Relaxed structures: Fm-3m LiCl(100) on Pm-3m BaSnO3(100)

5 cells of LiCl(100) on 4 of BaSnO3(100), with [031] along [010]; the film is strained by +2.6% and +2.6% in the plane and −1.5% along its normal. The learned potential PET-MAD placed the film on the substrate, for up to three pairs of terminations. DFT then relaxed up to 6 Å on each side of the interface, with the rest of the substrate held and the rest of the film rigid, and the same atoms of each slab alone.

The interface (20 Ba, 40 Cl, 40 Li, 60 O and 20 Sn atoms), relaxed in r2SCAN+rVV10:
180
Lattice="8.2465 0 0 0 8.2465 0 0 0 53.76" pbc="T T F"
O 2.059 2.06 7.327
O 6.182 2.06 7.327
O 2.059 6.183 7.327
O 6.182 6.183 7.327
Ba 0.001 4.122 7.451
Ba 4.125 4.122 7.451
Ba 0.001 8.245 7.451
Ba 4.125 8.245 7.451
O 0 2.06 9.387
Sn 2.061 2.059 9.366
O 4.123 2.06 9.387
Sn 6.184 2.059 9.366
O 2.062 4.122 9.388
O 6.185 4.122 9.388
O 0 6.183 9.387
Sn 2.061 6.183 9.366
O 4.123 6.183 9.387
Sn 6.184 6.183 9.366
O 2.062 8.245 9.388
O 6.185 8.245 9.388
O 2.061 2.062 11.437
O 6.184 2.062 11.437
O 2.061 6.185 11.437
O 6.184 6.185 11.437
Ba 4.121 4.12 11.466
Ba 8.244 4.12 11.466
Ba 4.121 8.244 11.466
Ba 8.244 8.244 11.466
O 2.062 0 13.5
O 6.185 0 13.5
O 0 2.062 13.5
Sn 2.062 2.062 13.5
O 4.123 2.062 13.5
Sn 6.185 2.062 13.5
O 2.062 4.123 13.5
O 6.185 4.123 13.5
O 0 6.185 13.5
Sn 2.062 6.185 13.5
O 4.123 6.185 13.5
Sn 6.185 6.185 13.5
Ba 0 0 15.562
Ba 4.123 0 15.562
O 2.062 2.062 15.562
O 6.185 2.062 15.562
Ba 0 4.123 15.562
Ba 4.123 4.123 15.562
O 2.062 6.185 15.562
O 6.185 6.185 15.562
O 2.062 0 17.623
O 6.185 0 17.623
O 0 2.062 17.623
Sn 2.062 2.062 17.623
O 4.123 2.062 17.623
Sn 6.185 2.062 17.623
O 2.062 4.123 17.623
O 6.185 4.123 17.623
O 0 6.185 17.623
Sn 2.062 6.185 17.623
O 4.123 6.185 17.623
Sn 6.185 6.185 17.623
Ba 0 0 19.685
Ba 4.123 0 19.685
O 2.062 2.062 19.685
O 6.185 2.062 19.685
Ba 0 4.123 19.685
Ba 4.123 4.123 19.685
O 2.062 6.185 19.685
O 6.185 6.185 19.685
O 6.182 0.002 21.713
Sn 2.052 2.05 21.742
O 0.001 2.065 21.713
Sn 6.197 2.053 21.742
Sn 2.049 6.195 21.742
Sn 6.194 6.198 21.742
O 8.245 6.183 21.713
O 2.064 8.245 21.713
O 4.125 2.057 21.767
O 2.056 4.122 21.767
O 6.19 4.125 21.767
O 4.122 6.191 21.767
Ba 4.123 4.124 23.699
O 1.969 1.955 23.802
O 6.292 1.97 23.802
O 1.954 6.278 23.802
O 6.277 6.294 23.802
Ba 0 0.001 23.867
Ba 4.123 0.001 23.857
Ba 0 4.124 23.857
O 4.134 2.183 25.67
O 2.183 4.114 25.672
O 6.063 4.136 25.67
O 4.111 6.066 25.671
Sn 2.091 2.068 25.837
Sn 6.179 2.093 25.836
Sn 2.066 6.157 25.837
Sn 6.155 6.181 25.836
O 6.12 0.017 26.064
O 0.015 2.129 26.065
O 8.231 6.122 26.064
O 2.125 8.233 26.065
Li 4.123 4.124 26.725
Li 6.085 0.051 28.047
Li 0.046 2.165 28.05
Li 8.197 6.093 28.047
Li 2.155 8.201 28.05
Cl 2.416 2.3 28.328
Cl 5.946 2.42 28.326
Cl 2.296 5.833 28.329
Cl 5.829 5.95 28.327
Cl 8.242 0.005 28.944
Li 8.233 0.015 31.412
Cl 5.708 0.798 31.381
Cl 0.771 2.542 31.378
Cl 4.111 4.138 31.355
Cl 7.449 5.735 31.383
Cl 2.514 7.476 31.381
Li 3.292 1.688 31.513
Li 6.562 3.321 31.514
Li 1.66 4.958 31.515
Li 4.93 6.59 31.516
Cl 8.234 0.015 33.911
Li 5.76 0.839 33.911
Cl 3.286 1.664 33.911
Li 0.812 2.489 33.911
Cl 6.585 3.313 33.911
Li 4.111 4.138 33.911
Cl 1.637 4.963 33.911
Li 7.409 5.787 33.911
Cl 4.935 6.612 33.911
Li 2.461 7.437 33.911
Li 8.234 0.015 36.414
Cl 5.76 0.839 36.414
Li 3.286 1.664 36.414
Cl 0.812 2.489 36.414
Li 6.585 3.313 36.414
Cl 4.111 4.138 36.414
Li 1.637 4.963 36.414
Cl 7.409 5.787 36.414
Li 4.935 6.612 36.414
Cl 2.461 7.437 36.414
Cl 8.234 0.015 38.918
Li 5.76 0.839 38.918
Cl 3.286 1.664 38.918
Li 0.812 2.489 38.918
Cl 6.585 3.313 38.918
Li 4.111 4.138 38.918
Cl 1.637 4.963 38.918
Li 7.409 5.787 38.918
Cl 4.935 6.612 38.918
Li 2.461 7.437 38.918
Li 8.234 0.015 41.422
Cl 5.76 0.839 41.422
Li 3.286 1.664 41.422
Cl 0.812 2.489 41.422
Li 6.585 3.313 41.422
Cl 4.111 4.138 41.422
Li 1.637 4.963 41.422
Cl 7.409 5.787 41.422
Li 4.935 6.612 41.422
Cl 2.461 7.437 41.422
Cl 8.232 0.012 43.898
Cl 3.284 1.661 43.898
Cl 6.583 3.311 43.898
Cl 1.635 4.96 43.898
Cl 4.933 6.609 43.898
Li 5.773 0.847 43.96
Li 0.825 2.496 43.96
Li 4.124 4.145 43.96
Li 7.423 5.795 43.96
Li 2.475 7.444 43.96
Li 8.238 0.018 46.293
Li 3.291 1.667 46.293
Li 6.589 3.316 46.293
Li 1.641 4.965 46.293
Li 4.94 6.615 46.293
Cl 5.761 0.837 46.468
Cl 0.813 2.487 46.468
Cl 4.112 4.136 46.468
Cl 7.411 5.785 46.468
Cl 2.463 7.434 46.468

The strained slab of Fm-3m LiCl(100) alone (40 Cl and 40 Li atoms), relaxed in r2SCAN+rVV10:
80
Lattice="8.2465 0 0 0 8.2465 0 0 0 30.72" pbc="T T F"
Cl 8.224 0.019 6.559
Cl 3.276 1.668 6.559
Cl 6.574 3.318 6.559
Cl 1.627 4.967 6.559
Cl 4.925 6.616 6.559
Li 5.751 0.845 6.733
Li 0.803 2.495 6.733
Li 4.102 4.144 6.733
Li 7.401 5.793 6.733
Li 2.453 7.443 6.733
Li 8.226 0.021 9.067
Cl 5.75 0.845 9.129
Li 3.278 1.67 9.067
Cl 0.802 2.494 9.129
Li 6.576 3.32 9.067
Cl 4.101 4.144 9.129
Li 1.628 4.969 9.067
Cl 7.4 5.793 9.129
Li 4.927 6.618 9.067
Cl 2.452 7.442 9.129
Cl 8.225 0.022 11.604
Li 5.75 0.847 11.604
Cl 3.277 1.671 11.604
Li 0.803 2.496 11.604
Cl 6.575 3.321 11.604
Li 4.101 4.145 11.604
Cl 1.627 4.97 11.604
Li 7.4 5.795 11.604
Cl 4.926 6.619 11.604
Li 2.452 7.444 11.604
Li 8.225 0.022 14.108
Cl 5.75 0.847 14.108
Li 3.277 1.671 14.108
Cl 0.803 2.496 14.108
Li 6.575 3.321 14.108
Cl 4.101 4.145 14.108
Li 1.627 4.97 14.108
Cl 7.4 5.795 14.108
Li 4.926 6.619 14.108
Cl 2.452 7.444 14.108
Cl 8.225 0.022 16.611
Li 5.75 0.847 16.611
Cl 3.277 1.671 16.611
Li 0.803 2.496 16.611
Cl 6.575 3.321 16.611
Li 4.101 4.145 16.611
Cl 1.627 4.97 16.611
Li 7.4 5.795 16.611
Cl 4.926 6.619 16.611
Li 2.452 7.444 16.611
Li 8.225 0.022 19.115
Cl 5.75 0.847 19.115
Li 3.277 1.671 19.115
Cl 0.803 2.496 19.115
Li 6.575 3.321 19.115
Cl 4.101 4.145 19.115
Li 1.627 4.97 19.115
Cl 7.4 5.795 19.115
Li 4.926 6.619 19.115
Cl 2.452 7.444 19.115
Cl 8.223 0.019 21.591
Cl 3.275 1.669 21.591
Cl 6.573 3.318 21.591
Cl 1.625 4.967 21.591
Cl 4.924 6.617 21.591
Li 5.764 0.854 21.653
Li 0.816 2.503 21.653
Li 4.115 4.153 21.653
Li 7.413 5.802 21.653
Li 2.465 7.451 21.653
Li 8.229 0.025 23.987
Li 3.281 1.674 23.987
Li 6.58 3.324 23.987
Li 1.632 4.973 23.987
Li 4.931 6.622 23.987
Cl 5.752 0.845 24.161
Cl 0.804 2.494 24.161
Cl 4.103 4.143 24.161
Cl 7.401 5.793 24.161
Cl 2.453 7.442 24.161

The interface (20 Ba, 40 Cl, 40 Li, 60 O and 20 Sn atoms), relaxed in r2SCAN+rVV10:
180
Lattice="8.2465 0 0 0 8.2465 0 0 0 53.76" pbc="T T F"
Sn 2.06 2.06 7.398
O 4.122 2.059 7.379
Sn 6.183 2.06 7.398
O 8.245 2.059 7.379
O 2.064 4.122 7.379
O 6.187 4.122 7.379
Sn 2.06 6.184 7.398
O 4.122 6.182 7.379
Sn 6.183 6.184 7.398
O 8.245 6.182 7.379
O 2.064 8.245 7.379
O 6.187 8.245 7.379
O 2.062 2.061 9.424
O 6.185 2.061 9.424
Ba 4.122 4.12 9.37
Ba 8.245 4.12 9.37
O 2.062 6.184 9.424
O 6.185 6.184 9.424
Ba 4.122 8.243 9.37
Ba 8.245 8.243 9.37
O 0.001 2.061 11.48
Sn 2.062 2.06 11.486
O 4.124 2.061 11.48
Sn 6.186 2.06 11.486
O 2.064 4.122 11.481
O 6.187 4.122 11.481
O 0.001 6.184 11.48
Sn 2.062 6.183 11.486
O 4.124 6.184 11.48
Sn 6.186 6.183 11.486
O 2.064 8.245 11.481
O 6.187 8.245 11.481
Ba 0 0 13.54
Ba 4.123 0 13.54
O 2.062 2.062 13.54
O 6.185 2.062 13.54
Ba 0 4.123 13.54
Ba 4.123 4.123 13.54
O 2.062 6.185 13.54
O 6.185 6.185 13.54
O 2.062 0 15.602
O 6.185 0 15.602
O 0 2.062 15.602
Sn 2.062 2.062 15.602
O 4.123 2.062 15.602
Sn 6.185 2.062 15.602
O 2.062 4.123 15.602
O 6.185 4.123 15.602
O 0 6.185 15.602
Sn 2.062 6.185 15.602
O 4.123 6.185 15.602
Sn 6.185 6.185 15.602
Ba 0 0 17.664
Ba 4.123 0 17.664
O 2.062 2.062 17.664
O 6.185 2.062 17.664
Ba 0 4.123 17.664
Ba 4.123 4.123 17.664
O 2.062 6.185 17.664
O 6.185 6.185 17.664
O 2.062 0 19.725
O 6.185 0 19.725
O 0 2.062 19.725
Sn 2.062 2.062 19.725
O 4.123 2.062 19.725
Sn 6.185 2.062 19.725
O 2.062 4.123 19.725
O 6.185 4.123 19.725
O 0 6.185 19.725
Sn 2.062 6.185 19.725
O 4.123 6.185 19.725
Sn 6.185 6.185 19.725
Ba 0.007 0.006 21.75
Ba 4.117 0.006 21.766
O 2.084 2.091 21.797
O 6.156 2.076 21.782
Ba 0.007 4.117 21.768
Ba 4.118 4.117 21.772
O 2.081 6.164 21.782
O 6.177 6.162 21.779
O 2.081 0.009 23.789
O 6.164 0.003 23.765
O 8.24 2.079 23.785
O 0.022 6.166 23.777
Sn 6.19 6.174 23.828
Sn 2.057 2.072 23.885
O 4.117 2.081 23.924
Sn 6.179 2.058 23.854
O 2.08 4.132 23.924
O 6.17 4.104 23.866
Sn 2.075 6.191 23.857
O 4.122 6.166 23.854
Ba 8.222 8.214 25.642
Ba 8.214 4.169 25.819
O 6.241 6.197 25.835
Ba 4.168 8.21 25.8
O 1.943 2.01 25.927
O 6.238 1.974 25.915
Ba 4.171 4.182 25.859
O 2.06 6.291 25.92
Li 6.177 1.855 27.733
Li 1.889 2.056 27.743
Li 2.097 6.43 27.773
Cl 3.981 1.707 28.577
Cl 1.788 4.312 28.58
Cl 4.452 6.486 28.607
Cl 6.613 3.863 28.663
Cl 0.178 8.112 28.659
Li 6.811 6.236 28.955
Li 4.184 4.115 29.208
Cl 5.836 0.82 31.348
Li 6.741 3.235 31.345
Cl 7.417 5.835 31.288
Li 0.081 0.058 31.355
Li 3.367 1.531 31.363
Cl 0.868 2.453 31.36
Cl 4.144 4.117 31.439
Li 1.614 4.88 31.353
Li 4.816 6.751 31.41
Cl 2.469 7.409 31.375
Cl 0.023 0.001 33.854
Li 5.796 0.826 33.854
Cl 3.322 1.651 33.854
Li 0.848 2.475 33.854
Cl 6.62 3.3 33.854
Li 4.146 4.125 33.854
Cl 1.673 4.949 33.854
Li 7.445 5.774 33.854
Cl 4.971 6.598 33.854
Li 2.497 7.423 33.854
Li 0.023 0.001 36.358
Cl 5.796 0.826 36.358
Li 3.322 1.651 36.358
Cl 0.848 2.475 36.358
Li 6.62 3.3 36.358
Cl 4.146 4.125 36.358
Li 1.673 4.949 36.358
Cl 7.445 5.774 36.358
Li 4.971 6.598 36.358
Cl 2.497 7.423 36.358
Cl 0.023 0.001 38.862
Li 5.796 0.826 38.862
Cl 3.322 1.651 38.862
Li 0.848 2.475 38.862
Cl 6.62 3.3 38.862
Li 4.146 4.125 38.862
Cl 1.673 4.949 38.862
Li 7.445 5.774 38.862
Cl 4.971 6.598 38.862
Li 2.497 7.423 38.862
Li 0.023 0.001 41.365
Cl 5.796 0.826 41.365
Li 3.322 1.651 41.365
Cl 0.848 2.475 41.365
Li 6.62 3.3 41.365
Cl 4.146 4.125 41.365
Li 1.673 4.949 41.365
Cl 7.445 5.774 41.365
Li 4.971 6.598 41.365
Cl 2.497 7.423 41.365
Cl 3.32 1.648 43.841
Cl 6.619 3.297 43.841
Cl 1.671 4.947 43.841
Cl 4.969 6.596 43.841
Cl 0.021 8.245 43.841
Li 5.809 0.833 43.903
Li 0.861 2.482 43.903
Li 4.16 4.132 43.903
Li 7.459 5.781 43.903
Li 2.511 7.43 43.903
Li 0.028 0.004 46.237
Li 3.326 1.653 46.237
Li 6.625 3.303 46.237
Li 1.677 4.952 46.237
Li 4.976 6.601 46.237
Cl 5.797 0.824 46.411
Cl 0.849 2.473 46.411
Cl 4.148 4.122 46.411
Cl 7.447 5.772 46.411
Cl 2.499 7.421 46.411
